Relaxed point defects in Ca3MoO6 (R-3)

Each is one defect in a periodic cell, named by the atoms that it adds and removes. Nearby atoms may have rearranged, and its site needn't be the most stable one. Unless it was free, the lattice is the bulk crystal's, which may come from another functional.

One O vacancy (Ca24Mo8O47, charge +2), loosely relaxed in HSE06:
79
Lattice="0 0 -10.9386 -9.3468 5.3964 -3.6462 9.3468 5.3964 -3.6462" pbc="T T T"
O 0.591 9.337 -17.16
Ca -1.467 8.937 -16.019
O -4.093 6.608 -15.382
O 3.065 8.329 -15.356
O 5.282 6.634 -15.332
Mo -0.002 5.403 -14.587
O -0.937 9.63 -13.799
O 0.565 3.971 -13.479
O -1.554 5.592 -13.498
O 7.822 5.58 -13.47
O 0.921 6.608 -13.425
Ca -3.837 5.917 -13.206
Ca 5.545 5.893 -13.156
Ca 2.438 8.332 -13.217
Mo -4.685 2.711 -12.733
Mo 0.096 10.553 -12.576
Ca -1.48 3.566 -12.372
Ca -7.02 5.052 -12.362
Ca 2.319 5.039 -12.316
Ca -0.906 7.413 -12.266
O -3.129 7.888 -12.087
O -5.619 6.871 -12.033
O 3.745 6.86 -12.037
O 3.067 2.907 -11.722
O 5.668 3.948 -11.708
O -3.717 3.985 -11.71
O 0.614 9.212 -11.555
O -1.021 4.192 -10.226
O -7.834 5.131 -10.135
O 1.575 5.139 -10.116
O -0.571 6.892 -10.104
O 0.955 1.182 -9.817
O -4.079 6.694 -9.813
O 5.284 6.699 -9.782
O 3.155 8.287 -9.798
Ca 6.112 4.558 -9.562
Ca 2.357 3.003 -9.538
Ca -3.243 4.568 -9.534
Ca 0.907 8.51 -9.345
Mo -0.011 5.381 -9.09
Ca -0.92 2.266 -9.049
Ca 3.25 6.227 -8.675
Ca -6.077 6.294 -8.717
Ca -2.361 7.774 -8.689
O 4.106 4.114 -8.45
O -0.949 9.588 -8.451
O -3.114 2.487 -8.384
O -5.271 4.112 -8.43
O 7.823 5.787 -8.229
O 0.488 3.775 -8.091
O -1.586 5.612 -8.065
O 1.005 6.562 -7.998
Mo -4.672 2.704 -7.28
Mo 4.694 2.716 -7.31
Mo 0.008 10.771 -7.316
O 3.71 6.83 -6.498
O -5.7 6.852 -6.548
O -3.1 7.877 -6.527
O 3.175 2.953 -6.167
O 5.651 3.944 -6.21
O -3.753 3.957 -6.175
Ca 0.961 3.387 -5.924
Ca -2.331 5.759 -5.897
Ca 7.022 5.766 -5.879
Ca 1.48 7.239 -5.856
Ca -5.565 4.911 -5.069
Ca 3.851 4.894 -5.025
Ca -2.499 2.51 -4.921
O -0.912 4.178 -4.826
O -7.839 5.196 -4.819
O -0.571 6.832 -4.759
O 1.557 5.214 -4.742
O 0.885 1.336 -4.636
O -5.282 4.17 -2.883
O 4.066 4.199 -2.85
O -3.066 2.485 -2.823
Ca 1.439 1.867 -2.267
Mo 4.658 2.702 -1.828
O -0.589 1.456 -1.086

One O vacancy (Ca24Mo8O47, charge +1, atomic moments summing to 0.9 μB), loosely relaxed in HSE06:
79
Lattice="0 0 -10.9386 -9.3468 5.3964 -3.6462 9.3468 5.3964 -3.6462" pbc="T T T"
O 0.597 9.333 -17.172
Ca -1.444 8.947 -15.956
O -4.092 6.606 -15.374
O 3.072 8.307 -15.358
O 5.293 6.633 -15.342
O -0.973 9.533 -13.777
O 0.559 3.976 -13.466
O -1.553 5.595 -13.502
O 7.83 5.574 -13.461
O 0.932 6.603 -13.439
Ca -3.838 5.913 -13.2
Ca 5.552 5.889 -13.162
Ca 2.422 8.363 -13.218
Mo -4.684 2.71 -12.738
Mo 0.12 10.52 -12.523
Ca -1.482 3.566 -12.369
Ca 2.323 5.038 -12.326
Ca -7.041 5.053 -12.31
Ca -0.901 7.46 -12.309
O -3.132 7.864 -12.072
O -5.621 6.872 -12.039
O 3.747 6.864 -12.042
O 3.065 2.908 -11.73
O -3.718 3.986 -11.701
O 5.653 3.952 -11.706
O 0.667 9.152 -11.549
O -1.025 4.18 -10.219
O -7.751 5.134 -10.136
O 1.573 5.135 -10.125
O -0.577 6.878 -10.114
O 0.956 1.178 -9.818
O -4.087 6.691 -9.805
O 5.277 6.693 -9.791
O 3.16 8.285 -9.784
Ca 2.359 2.999 -9.546
Ca -3.249 4.568 -9.524
Ca 6.165 4.563 -9.534
Ca 0.908 8.508 -9.353
Mo -0.013 5.378 -9.094
Ca -0.914 2.258 -9.036
Ca 3.255 6.217 -8.681
Ca -6.134 6.285 -8.744
Ca -2.367 7.774 -8.682
O 4.11 4.11 -8.455
O -0.95 9.588 -8.46
O -3.108 2.482 -8.386
O -5.26 4.111 -8.415
O 7.76 5.803 -8.208
O 0.491 3.774 -8.086
O -1.585 5.61 -8.06
O 1.009 6.557 -8.005
Mo -4.672 2.702 -7.274
Mo 4.694 2.713 -7.309
Mo 0.009 10.767 -7.321
O -5.684 6.852 -6.551
O 3.716 6.824 -6.509
O -3.093 7.877 -6.519
O 3.181 2.968 -6.176
O 5.658 3.94 -6.208
O -3.747 3.953 -6.169
Ca 0.96 3.346 -5.896
Ca -2.329 5.761 -5.886
Ca 7.045 5.764 -5.943
Ca 1.485 7.232 -5.862
Ca -5.563 4.915 -5.066
Ca 3.859 4.894 -5.033
Ca -2.466 2.478 -4.929
O -0.915 4.183 -4.824
O -7.841 5.201 -4.83
O -0.559 6.827 -4.768
O 1.565 5.205 -4.742
O 0.908 1.405 -4.606
Mo 0.001 5.398 -3.652
O -5.287 4.17 -2.878
O 4.068 4.203 -2.859
O -3.071 2.507 -2.831
Ca 1.421 1.86 -2.325
Mo 4.661 2.703 -1.828
O -0.593 1.452 -1.088

One O vacancy (Ca24Mo8O47), loosely relaxed in HSE06:
79
Lattice="0 0 -10.9386 -9.3468 5.3964 -3.6462 9.3468 5.3964 -3.6462" pbc="T T T"
O 0.61 9.332 -17.161
Ca -1.451 8.944 -15.992
O -4.093 6.602 -15.381
O 5.291 6.631 -15.339
O 3.065 8.324 -15.35
Mo -0.005 5.403 -14.586
O -0.948 9.587 -13.784
O 0.572 3.961 -13.463
O -1.561 5.605 -13.499
O 7.812 5.576 -13.439
O 0.929 6.624 -13.426
Ca -3.839 5.919 -13.197
Ca 5.553 5.895 -13.156
Ca 2.424 8.35 -13.211
Mo -4.686 2.712 -12.737
Mo 0.109 10.54 -12.543
Ca -1.476 3.572 -12.381
Ca -7.037 5.05 -12.34
Ca 2.305 5.044 -12.322
Ca -0.899 7.436 -12.279
O 3.744 6.856 -12.052
O -3.125 7.871 -12.082
O -5.628 6.857 -12.034
O 3.058 2.907 -11.728
O -3.717 3.999 -11.708
O 5.665 3.951 -11.706
O 0.629 9.194 -11.53
O -1.037 4.185 -10.233
O -7.815 5.12 -10.15
O 1.574 5.133 -10.12
O -0.585 6.907 -10.103
O 0.964 1.186 -9.807
O -4.078 6.687 -9.797
O 5.292 6.69 -9.784
O 3.142 8.289 -9.794
Ca 2.36 2.998 -9.537
Ca -3.25 4.568 -9.529
Ca 6.131 4.551 -9.54
Ca 0.906 8.516 -9.325
Ca -0.92 2.264 -9.061
Mo -0.02 5.381 -9.093
Ca 3.247 6.227 -8.683
Ca -6.106 6.29 -8.743
Ca -2.371 7.779 -8.695
O 4.096 4.118 -8.468
O -0.966 9.591 -8.456
O -3.109 2.484 -8.398
O -5.283 4.118 -8.422
O 7.788 5.795 -8.225
O 0.502 3.767 -8.089
O -1.596 5.614 -8.061
O 1.015 6.569 -7.992
Mo -4.673 2.702 -7.278
Mo 4.688 2.716 -7.31
Mo 0.007 10.769 -7.313
O -5.7 6.849 -6.555
O 3.707 6.819 -6.504
O -3.095 7.873 -6.521
O 3.166 2.968 -6.163
O -3.75 3.958 -6.165
O 5.65 3.958 -6.206
Ca 0.946 3.364 -5.916
Ca -2.321 5.752 -5.891
Ca 7.033 5.767 -5.894
Ca 1.474 7.234 -5.848
Ca -5.574 4.908 -5.078
Ca 3.849 4.893 -5.033
Ca -2.485 2.496 -4.931
O -0.918 4.16 -4.829
O -7.831 5.199 -4.841
O -0.579 6.838 -4.78
O 1.558 5.2 -4.749
O 0.893 1.364 -4.624
O -5.291 4.165 -2.886
O 4.061 4.204 -2.851
O -3.059 2.493 -2.829
Ca 1.42 1.856 -2.284
Mo 4.657 2.7 -1.83
O -0.607 1.466 -1.081

One interstitial Ca atom (Ca25Mo8O48, atomic moments summing to 1.8 μB), loosely relaxed in r2SCAN:
81
Lattice="0 0 -10.9386 -9.3468 5.3964 -3.6462 9.3468 5.3964 -3.6462" pbc="T T T"
O 0.601 9.343 -16.868
Ca -1.624 8.724 -16.148
O 5.311 6.575 -15.351
O 3.133 8.302 -15.383
Mo -9.339 5.391 -14.551
O -1.015 9.425 -13.796
O 0.596 3.959 -13.468
O -1.509 5.623 -13.472
O 0.971 6.626 -13.522
O 7.82 5.604 -13.267
Ca -3.742 5.931 -13.236
Ca 5.552 5.889 -13.163
Ca 2.352 8.465 -13.225
Ca -6.742 5.016 -12.484
Ca -1.45 3.566 -12.386
Ca 2.317 5.069 -12.368
Ca -0.839 7.573 -12.378
O -5.559 6.896 -12.154
O 3.704 6.879 -12.114
O -3.102 7.885 -12.065
O -3.681 3.992 -11.754
O 3.041 2.911 -11.7
O 5.631 3.932 -11.746
O 0.672 9.246 -11.648
Mo 4.65 8.093 -10.983
O -0.998 4.233 -10.252
O 1.607 5.213 -10.189
O -0.6 6.959 -10.168
O -7.653 5.208 -10.14
O 5.254 6.64 -9.877
O -4.117 6.676 -9.823
O 3.132 8.303 -9.826
O 0.943 1.254 -9.6
Ca 6.153 4.522 -9.58
Ca -3.265 4.59 -9.594
Ca 2.327 3.048 -9.507
Ca 0.876 8.616 -9.472
Mo 0.016 5.473 -9.143
Ca -0.965 2.451 -8.844
Ca -6.138 6.286 -8.715
Ca 3.234 6.254 -8.72
Ca -2.359 7.758 -8.748
O -3.185 2.529 -8.509
O 4.11 4.152 -8.461
O -5.274 4.162 -8.422
O -0.956 9.531 -8.384
O 0.593 3.964 -8.09
O -1.614 5.615 -8.107
O 1.001 6.71 -8.063
O 7.67 5.592 -8.003
Ca 0.005 0.004 -7.903
Mo 4.687 2.722 -7.331
O -3.168 7.81 -6.616
O -0.675 1.566 -6.5
O -5.745 6.784 -6.498
O 3.71 6.8 -6.542
O 3.121 2.926 -6.227
O -3.721 3.891 -6.184
O 5.62 3.932 -6.171
Ca 0.843 3.201 -5.925
Ca -2.338 5.671 -5.948
Ca 1.471 7.258 -5.865
Ca 7.041 5.716 -5.812
Mo 4.732 8.044 -5.496
Mo -0.001 0.001 -5.186
Ca -2.37 2.337 -5.08
Ca -5.523 4.86 -5.092
Ca 3.8 4.869 -5.076
O -0.6 6.761 -4.862
O -0.966 4.142 -4.773
O 1.541 5.161 -4.816
O -7.781 5.15 -4.668
O -4.049 6.59 -4.462
O 1.001 1.353 -4.337
Mo 0.012 5.375 -3.686
O -5.188 4.149 -2.962
O -3.019 2.436 -2.871
O 4.032 4.176 -2.895
Ca 1.417 1.846 -2.145
Mo 4.603 2.672 -1.849
O -0.627 1.484 -1.05

One interstitial Ca atom (Ca25Mo8O48, charge +1, atomic moments summing to 0.9 μB), loosely relaxed in r2SCAN:
81
Lattice="0 0 -10.9386 -9.3468 5.3964 -3.6462 9.3468 5.3964 -3.6462" pbc="T T T"
O 0.596 9.383 -16.947
Ca -1.648 8.707 -16.098
O 5.317 6.575 -15.351
O 3.128 8.297 -15.386
Mo -9.345 5.396 -14.563
O -1.014 9.432 -13.801
O 0.582 3.954 -13.459
O -1.514 5.629 -13.48
O 0.966 6.625 -13.52
O 7.828 5.59 -13.302
Ca -3.743 5.941 -13.243
Ca 5.534 5.888 -13.157
Ca 2.353 8.455 -13.219
Ca -6.714 5.012 -12.451
Ca -1.461 3.593 -12.388
Ca 2.31 5.072 -12.365
Ca -0.844 7.569 -12.373
O -5.569 6.901 -12.159
O 3.699 6.877 -12.102
O -3.107 7.887 -12.066
O -3.69 3.997 -11.76
O 3.035 2.904 -11.704
O 5.623 3.937 -11.74
Ca -9.345 5.395 -11.553
O 0.668 9.252 -11.643
Mo 4.65 8.095 -10.978
O -0.994 4.219 -10.251
O -7.66 5.2 -10.155
O 1.602 5.218 -10.186
O -0.604 6.973 -10.154
O 5.254 6.646 -9.871
O -4.118 6.669 -9.831
O 3.132 8.313 -9.812
O 0.928 1.217 -9.656
Ca 6.147 4.529 -9.574
Ca -3.273 4.581 -9.597
Ca 2.332 3.057 -9.512
Ca 0.895 8.601 -9.482
Mo 0.016 5.471 -9.143
Ca -0.981 2.469 -8.806
Mo -9.346 5.396 -8.836
Ca -6.133 6.277 -8.724
Ca 3.24 6.257 -8.717
Ca -2.379 7.731 -8.743
O -3.189 2.519 -8.512
O 4.107 4.152 -8.457
O -5.276 4.156 -8.421
O -0.952 9.555 -8.301
O 0.599 3.956 -8.094
O -1.614 5.601 -8.111
O 0.998 6.714 -8.061
O 7.68 5.594 -7.994
Mo 4.686 2.72 -7.332
O -3.157 7.822 -6.607
O -0.67 1.556 -6.51
O -5.737 6.783 -6.506
O 3.718 6.797 -6.538
O 3.128 2.923 -6.226
O -3.717 3.893 -6.186
O 5.634 3.925 -6.168
Ca 0.849 3.206 -5.927
Ca -2.331 5.669 -5.95
Ca 1.481 7.245 -5.868
Ca 7.002 5.717 -5.833
Mo 4.731 8.044 -5.496
Ca -2.367 2.343 -5.081
Ca -5.504 4.866 -5.095
Ca 3.802 4.86 -5.071
O -0.585 6.77 -4.87
O -0.96 4.145 -4.775
O 1.545 5.16 -4.81
O -7.8 5.188 -4.664
O -4.04 6.595 -4.467
O 1.002 1.35 -4.35
Mo 0.013 5.376 -3.687
O -5.195 4.147 -2.96
O -3.005 2.432 -2.861
O 4.027 4.176 -2.891
Ca 1.45 1.872 -2.19
Mo 4.602 2.675 -1.85
O -0.592 1.445 -1.011

One interstitial Ca atom (Ca25Mo8O48, charge +2), relaxed in HSE06:
81
Lattice="0 0 -10.9386 -9.3468 5.3964 -3.6462 9.3468 5.3964 -3.6462" pbc="T T T"
O 0.559 9.363 -16.953
Mo 4.644 8.091 -16.397
Ca -1.711 8.954 -16.255
O -4.094 6.632 -15.388
O 5.218 6.612 -15.346
O 3.002 8.314 -15.345
Ca 0.686 8.566 -14.793
O -1.02 9.521 -13.861
O 0.586 3.997 -13.486
O -1.507 5.611 -13.493
O 7.79 5.652 -13.492
O 0.959 6.703 -13.495
Ca -3.79 5.935 -13.217
Ca 5.501 5.94 -13.189
Ca 2.558 8.448 -12.845
Ca -6.893 5.134 -12.416
Ca 2.346 5.086 -12.36
Ca -1.486 3.541 -12.34
Ca -0.915 7.534 -12.263
O -5.596 6.916 -12.118
O -3.138 7.892 -12.082
O 3.81 6.848 -11.964
O 5.592 3.967 -11.77
O 3.023 2.911 -11.745
O -3.722 3.96 -11.714
O 0.602 9.269 -11.737
Mo 0.004 0.015 -10.925
O -0.987 4.109 -10.191
O -7.76 5.062 -10.182
O 1.566 5.142 -10.222
O -0.635 6.87 -10.162
O -4.091 6.666 -9.864
O 3.18 8.322 -9.867
O 0.948 1.208 -9.805
O 5.35 6.679 -9.743
Ca 2.35 3.051 -9.55
Ca 6.135 4.503 -9.604
Ca -3.202 4.555 -9.554
Ca 0.867 8.594 -9.536
Mo -0.008 5.361 -9.169
Ca 3.249 6.24 -8.778
Ca -0.855 2.165 -8.679
Ca -6.068 6.264 -8.714
Ca -2.359 7.725 -8.736
O -3.104 2.493 -8.396
O 4.108 4.138 -8.446
O -5.115 4.174 -8.329
O -0.938 9.528 -8.32
O 1.042 6.668 -8.195
O 0.61 3.915 -8.082
O -1.554 5.604 -8.069
O 7.809 5.578 -8.014
Mo 4.684 2.723 -7.318
Mo -4.53 2.7 -7.2
O 3.697 6.845 -6.554
O -3.185 7.837 -6.604
O -0.576 1.459 -6.484
O -5.73 6.799 -6.518
O 3.149 2.909 -6.193
O 5.622 3.918 -6.179
O -3.661 3.892 -6.055
Ca 1.466 7.134 -6.141
Ca 0.9 3.225 -5.938
Ca -2.334 5.761 -5.908
Ca 6.987 5.713 -5.816
Mo -0.003 0.039 -5.391
Ca -5.543 4.869 -5.055
Ca 3.795 4.877 -5.064
Ca -2.315 2.356 -4.947
O -0.925 4.211 -4.797
O 1.511 5.21 -4.805
O -0.566 6.9 -4.799
O -7.825 5.143 -4.721
O 1.021 1.249 -4.432
Mo 0.002 5.36 -3.665
O -5.266 4.18 -2.875
O 4.02 4.179 -2.896
O -3.077 2.45 -2.817
Ca 1.449 1.832 -2.223
Mo 4.583 2.684 -1.856
O -0.565 1.405 -1.127

One interstitial Ca atom (Ca25Mo8O48, charge +1, atomic moments summing to 0.9 μB), relaxed in HSE06:
81
Lattice="0 0 -10.9386 -9.3468 5.3964 -3.6462 9.3468 5.3964 -3.6462" pbc="T T T"
O 0.592 9.392 -16.955
Ca -1.653 8.696 -16.095
O 5.304 6.582 -15.362
O 3.143 8.304 -15.393
Ca 0.001 10.791 -15.2
O -1.021 9.445 -13.799
O 0.578 3.965 -13.466
O -1.506 5.629 -13.487
O 0.956 6.617 -13.527
O 7.837 5.587 -13.31
Ca -3.737 5.947 -13.25
Ca 5.54 5.893 -13.162
Ca 2.353 8.453 -13.224
Ca -1.459 3.598 -12.381
Ca -6.703 5.013 -12.448
Ca 2.308 5.077 -12.362
Ca -0.848 7.575 -12.373
O -5.559 6.905 -12.15
O 3.707 6.883 -12.089
O -3.119 7.89 -12.057
O -3.69 3.98 -11.763
O 3.047 2.911 -11.716
O 5.621 3.919 -11.747
O 0.651 9.261 -11.644
Mo 4.651 8.096 -10.978
Mo 0.002 0 -10.921
O -0.998 4.23 -10.24
O -7.668 5.187 -10.153
O 1.585 5.206 -10.183
O -0.592 6.962 -10.147
O 5.253 6.658 -9.879
O -4.122 6.677 -9.838
O 3.144 8.312 -9.82
O 0.92 1.211 -9.663
Ca 6.145 4.53 -9.579
Ca -3.281 4.584 -9.605
Ca 2.334 3.049 -9.516
Ca 0.899 8.596 -9.49
Mo 0.017 5.47 -9.144
Ca -0.988 2.479 -8.802
Mo -9.345 5.396 -8.838
Ca -6.135 6.27 -8.725
Ca 3.245 6.257 -8.714
Ca -2.384 7.731 -8.736
O -3.197 2.525 -8.502
O -5.272 4.145 -8.412
O 4.108 4.142 -8.444
O -0.946 9.566 -8.291
O 0.585 3.967 -8.101
O -1.599 5.609 -8.115
O 0.998 6.7 -8.072
O 7.699 5.603 -7.993
Mo 4.686 2.719 -7.332
O -3.165 7.813 -6.596
O -0.655 1.556 -6.508
O -5.734 6.799 -6.5
O 3.717 6.817 -6.534
O 3.14 2.918 -6.234
O -3.72 3.886 -6.193
O 5.627 3.916 -6.175
Ca -2.329 5.66 -5.957
Ca 0.85 3.207 -5.932
Ca 1.474 7.247 -5.872
Ca 6.995 5.717 -5.842
Mo 4.73 8.044 -5.497
Ca -2.36 2.344 -5.081
Ca -5.501 4.862 -5.088
Ca 3.799 4.856 -5.069
O -0.586 6.76 -4.859
O -0.952 4.154 -4.765
O 1.535 5.164 -4.797
O -7.812 5.189 -4.651
O -4.055 6.604 -4.47
O 1.002 1.329 -4.349
Mo 0.012 5.376 -3.686
O -3.022 2.428 -2.856
O -5.185 4.146 -2.948
O 4.046 4.166 -2.888
Ca 1.452 1.878 -2.198
Mo 4.602 2.675 -1.851
O -0.587 1.434 -1

One interstitial Ca atom (Ca25Mo8O48, atomic moments summing to 1.8 μB), loosely relaxed in HSE06:
81
Lattice="0 0 -10.9386 -9.3468 5.3964 -3.6462 9.3468 5.3964 -3.6462" pbc="T T T"
O 0.592 9.339 -16.863
Ca -1.626 8.705 -16.142
O 5.3 6.579 -15.364
O 3.154 8.312 -15.389
Mo -9.331 5.396 -14.549
O -1.023 9.441 -13.789
O 0.591 3.974 -13.474
O -1.501 5.625 -13.479
O 0.959 6.621 -13.532
O 7.835 5.593 -13.297
Ca -3.734 5.935 -13.242
Ca 5.557 5.893 -13.167
Ca 2.351 8.463 -13.232
Ca -6.734 5.016 -12.484
Ca -1.445 3.567 -12.377
Ca 2.313 5.078 -12.365
Ca -0.844 7.578 -12.378
O -5.547 6.897 -12.145
O 3.714 6.885 -12.102
O -3.114 7.887 -12.056
O 5.633 3.912 -11.754
O -3.678 3.972 -11.758
O 3.053 2.92 -11.715
Ca -9.344 5.396 -11.552
O 0.655 9.26 -11.643
Mo 4.649 8.097 -10.982
O -1.005 4.243 -10.238
O 1.59 5.202 -10.185
O -0.587 6.952 -10.162
O -7.67 5.194 -10.133
O 5.251 6.653 -9.886
O -4.123 6.681 -9.83
O 3.143 8.307 -9.829
O 0.944 1.256 -9.589
Ca 6.148 4.521 -9.586
Ca -3.274 4.594 -9.602
Ca 2.327 3.04 -9.51
Ca 0.864 8.62 -9.469
Mo 0.016 5.475 -9.144
Ca -0.964 2.464 -8.853
Mo 9.343 5.394 -8.831
Ca -6.143 6.276 -8.72
Ca 3.239 6.256 -8.717
Ca -2.362 7.76 -8.738
O -3.19 2.533 -8.5
O -5.271 4.15 -8.414
O 4.109 4.141 -8.449
O -0.969 9.529 -8.369
O 0.574 3.976 -8.096
O -1.599 5.626 -8.111
O 1.003 6.699 -8.076
O 7.692 5.602 -8.001
Mo 4.688 2.719 -7.33
O -3.172 7.799 -6.597
O -0.657 1.559 -6.494
O -5.738 6.799 -6.494
O 3.706 6.82 -6.536
O 3.132 2.917 -6.236
O -3.724 3.885 -6.188
O 5.611 3.921 -6.184
Ca -2.336 5.658 -5.957
Ca 0.843 3.201 -5.935
Ca 1.463 7.259 -5.868
Ca 7.049 5.715 -5.812
Mo 4.733 8.042 -5.497
Ca -2.36 2.337 -5.085
Ca -5.516 4.86 -5.082
Ca 3.798 4.863 -5.077
O -0.604 6.746 -4.855
O -0.957 4.146 -4.763
O 1.531 5.163 -4.803
O -7.798 5.173 -4.642
O -4.063 6.598 -4.463
O 0.999 1.327 -4.336
Mo 0.009 5.373 -3.686
O -3.041 2.431 -2.87
O -5.182 4.153 -2.945
O 4.051 4.168 -2.893
Ca 1.421 1.863 -2.168
Mo 4.603 2.673 -1.851
O -0.6 1.484 -1.069

One Ca vacancy (Ca23Mo8O48), loosely relaxed in r2SCAN:
79
Lattice="0 0 -10.9386 -9.3468 5.3964 -3.6462 9.3468 5.3964 -3.6462" pbc="T T T"
O 0.586 9.327 -17.099
Ca -1.445 8.957 -16.018
O -4.046 6.622 -15.313
O 5.306 6.596 -15.335
O 3.103 8.316 -15.305
Mo -0.005 5.408 -14.553
O -1.001 9.531 -13.855
O -5.26 4.191 -13.764
O 7.774 5.498 -13.58
O 0.609 3.948 -13.467
O -1.52 5.6 -13.401
O 0.965 6.621 -13.443
Ca -3.797 5.896 -13.137
Ca 5.597 5.955 -13.14
Ca 2.36 8.45 -13.128
Mo -4.644 2.691 -12.723
Mo 4.688 2.709 -12.74
Ca -1.448 3.476 -12.395
Ca -0.881 7.656 -12.435
Ca -7.037 5.039 -12.342
Ca 2.352 5.061 -12.332
O -5.648 6.866 -12.074
O -3.157 7.892 -12.07
O 3.702 6.865 -12.028
O 0.615 9.271 -11.767
O 3.076 2.938 -11.675
O -3.617 3.96 -11.668
O 5.681 3.995 -11.708
Mo -0.021 0.044 -10.888
O -0.899 4.12 -10.207
O -7.732 5.187 -10.172
O -0.6 6.959 -10.237
O 1.632 5.242 -10.057
O 1.041 1.144 -9.894
O -4.086 6.659 -9.811
O 5.267 6.656 -9.762
O 3.144 8.308 -9.763
Ca 2.274 2.986 -9.571
Ca 0.915 8.793 -9.612
Ca -3.18 4.487 -9.473
Ca 6.109 4.546 -9.532
Mo 0.036 5.678 -9.133
O -0.121 3.673 -9.029
Ca -6.123 6.236 -8.681
Ca 3.294 6.302 -8.658
Ca -2.401 7.85 -8.671
O -0.915 9.542 -8.511
O -3.191 2.489 -8.387
O 4.032 4.119 -8.437
O -5.251 4.156 -8.401
O 7.735 5.577 -8.081
O -1.518 5.682 -8.075
O 1.012 6.666 -7.965
Mo -4.642 2.701 -7.284
Mo 4.641 2.691 -7.303
O -5.621 6.837 -6.506
O 3.68 6.817 -6.473
O -3.057 7.867 -6.505
O -0.551 1.534 -6.44
O 3.083 2.915 -6.175
O 5.576 3.934 -6.163
O -3.71 3.938 -6.129
Ca -2.338 5.738 -5.857
Ca 7.057 5.701 -5.898
Ca 1.493 7.283 -5.772
Ca 0.862 3.117 -5.664
Mo -0.017 0.03 -5.541
Ca -2.341 2.345 -5.073
Ca -5.543 4.874 -5.011
Ca 3.805 4.888 -5.029
O -7.78 5.183 -4.818
O 1.525 5.176 -4.782
O -0.967 4.178 -4.749
O -0.593 6.834 -4.748
O 1.028 1.242 -4.358
O -3.067 2.47 -2.875
O 4.07 4.213 -2.848
Ca 1.488 1.809 -2.193
O -0.571 1.426 -1.172

One Ca vacancy (Ca23Mo8O48, charge +2), loosely relaxed in r2SCAN:
79
Lattice="0 0 -10.9386 -9.3468 5.3964 -3.6462 9.3468 5.3964 -3.6462" pbc="T T T"
O 0.518 9.377 -17.135
Mo 4.632 8.102 -16.375
Ca -1.467 8.923 -15.931
O -4.063 6.635 -15.359
O 3.019 8.338 -15.354
O 5.294 6.614 -15.34
O -0.94 9.513 -13.721
O 0.565 3.933 -13.478
O -1.558 5.56 -13.522
O 0.94 6.588 -13.452
O 7.769 5.551 -13.44
Ca -3.822 5.879 -13.19
Ca 2.421 8.336 -13.196
Ca 5.552 5.959 -13.124
Mo 0.108 10.544 -12.544
Ca -1.509 3.518 -12.407
Ca -7.078 5.059 -12.392
Ca -0.9 7.453 -12.372
Ca 2.32 5.035 -12.338
O -5.633 6.843 -12.065
O -3.123 7.864 -12.1
O 3.69 6.847 -11.999
O 3.041 2.899 -11.757
O -3.709 3.96 -11.687
O 5.66 3.98 -11.69
O 0.653 9.232 -11.484
Mo -4.656 8.066 -10.956
O -0.983 4.417 -10.407
O -7.843 5.129 -10.137
O 1.609 5.147 -10.104
O -0.556 7.086 -10.133
O -4.049 6.631 -9.821
O 5.251 6.686 -9.73
O 3.123 8.34 -9.713
O 0.786 1.43 -9.586
Ca 2.456 3.029 -9.602
Ca -3.171 4.438 -9.498
Ca 6.113 4.569 -9.534
Mo -0.073 5.525 -9.308
Ca 0.975 8.601 -9.22
Ca 3.235 6.248 -8.667
Ca -6.068 6.253 -8.721
Ca -2.399 7.769 -8.683
O -0.106 2.161 -8.628
O -0.996 9.615 -8.501
O -5.293 4.119 -8.437
O 4.113 4.115 -8.429
O -3.183 2.474 -8.315
O 0.539 3.423 -8.264
O 7.799 5.79 -8.234
O -1.529 5.567 -8.106
O 0.993 6.524 -7.995
Mo -4.672 2.711 -7.266
O -5.677 6.834 -6.557
O 3.681 6.798 -6.481
O -3.056 7.891 -6.527
O 3.161 2.902 -6.166
O 5.647 3.913 -6.183
O -3.76 3.997 -6.15
Ca 0.919 3.28 -5.997
Ca 6.938 5.776 -5.985
Ca -2.318 5.756 -5.905
Ca 1.448 7.239 -5.864
Ca -2.484 2.5 -4.996
Ca -5.554 4.935 -5.03
Ca 3.83 4.872 -5.037
O -0.911 4.145 -4.878
O 1.548 5.159 -4.805
O -0.578 6.825 -4.768
O 0.898 1.336 -4.593
O -7.813 5.339 -4.532
Mo 0.01 5.352 -3.679
Mo 9.127 5.394 -3.665
O -3.101 2.501 -2.878
O -5.311 4.189 -2.862
O 4.076 4.225 -2.857
Ca 1.453 1.844 -2.254
Mo 4.677 2.717 -1.839
O -0.633 1.428 -1.162
